Relaxed structures from a DFT study of a free-standing (211) film of 3 cation layers cut from antipolar orthorhombic (Pbca) Hf0.5Zr0.5O2; indexed on a 10.0 × 5.2 × 5.1 Å cell, Hf and Zr in alternate planes, bare

They can include metastable forms, forms that only their symmetry keeps from distorting, and reference structures, such as a clean host or a free molecule. Many lattices were held, and may come from another functional. Learned potentials proposed many of the starting structures, and made any amorphous part.

A film (12 Hf, 48 O and 12 Zr atoms), relaxed in r2SCAN+rVV10:
72
Lattice="7.2856 0 0 0.2476 12.3884 0 0 0 22.2" pbc="T T F"
O 5.147 8.316 6.984
O 4.224 3.361 7.187
O 2.358 9.596 7.222
O 3.243 6.178 7.251
O 7.005 0.189 7.404
O 6.968 5.916 7.419
O 3.587 12.33 7.502
O 1.35 3.227 7.867
O 6.992 10.112 7.915
Zr 4.93 5.101 7.953
Zr 1.58 11.223 8.01
Zr 6.733 8.001 8.099
Hf 3.504 8.24 8.122
Zr 3.25 1.911 8.171
Hf 1.576 5.331 8.158
Hf 5.496 11.503 8.254
Hf 7.118 1.943 8.474
O 1.555 7.402 8.724
O 5.135 1.194 8.788
O 1.496 0.893 9.074
O 6.093 3.77 9.106
O 5.235 6.956 9.127
O 4.315 10.032 9.078
O 3.27 4.826 9.372
O 1.598 10.602 9.925
O 0.727 5.445 10.08
O 7.015 8.438 10.223
O 6.183 11.643 10.177
O 3.373 2.284 10.274
O 3.402 8.072 10.406
O 7.025 1.919 10.558
Zr 1.493 7.285 10.874
O 3.541 12.241 10.893
Zr 5.017 1.041 10.984
Zr 6.84 4.081 11.03
Zr 3.423 10.176 11.029
Hf 1.662 1.15 11.192
Hf 5.356 7.431 11.181
Hf 3.482 4.172 11.263
O 5.173 5.364 11.308
Hf 7.272 10.307 11.346
O 1.5 3.289 11.681
O 5.38 9.51 11.814
O 5.118 2.929 11.992
O 2.538 5.911 12.05
O 1.743 9.178 11.997
O 0.722 12.146 12.11
O 7.115 6.956 12.282
O 5.191 0.343 12.862
O 2.39 1.399 13.117
O 4.426 7.542 13.085
O 3.514 10.653 13.101
O 7.005 4.319 13.163
O 3.388 4.033 13.46
O 7.238 10.175 13.508
Zr 1.393 3.266 13.785
Zr 3.266 6.132 13.988
Hf 5.263 3.306 14.052
Zr 5.248 9.32 14.143
Hf 2.012 9.616 14.075
Zr 7.188 12.251 14.088
Hf 3.59 0.115 14.244
Hf 7.174 6.337 14.192
O 1.708 7.505 14.252
O 7.103 2 14.362
O 5.225 5.263 14.727
O 1.466 5.039 14.843
O 1.816 11.649 14.81
O 4.26 1.854 15.01
O 6.363 7.941 15.009
O 5.506 11.423 14.992
O 3.584 9.196 15.216
